Relaxed crystal structures

InCrO2 (R-3m), relaxed in r2SCAN+U:
{"group": "R-3m", "cell": {"a": 2.992, "c": 19.562}, "sites": [["In", "3a", 0, 0, 0], ["Cr", "3b", 0, 0, 0.5], ["O", "6c", "-1/3", "1/3", 0.2184]]}

GaCrO2 (R-3m), relaxed in r2SCAN+U:
{"group": "R-3m", "cell": {"a": 2.9, "c": 18.516}, "sites": [["Ga", "3a", 0, 0, 0], ["Cr", "3b", 0, 0, 0.5], ["O", "6c", 0, 0, 0.1099]]}

CrO2H (R-3m), relaxed in r2SCAN+U:
{"group": "R-3m", "cell": {"a": 2.985, "c": 13.223}, "sites": [["H", "3a", 0, 0, 0], ["Cr", "3b", 0, 0, 0.5], ["O", "6c", 0, 0, 0.0908]]}

ScCrO2 (R-3m), relaxed in r2SCAN+U:
{"group": "R-3m", "cell": {"a": 3.194, "c": 18.026}, "sites": [["Cr", "3a", 0, 0, 0], ["Sc", "3b", 0, 0, 0.5], ["O", "6c", 0, 0, 0.1092]]}
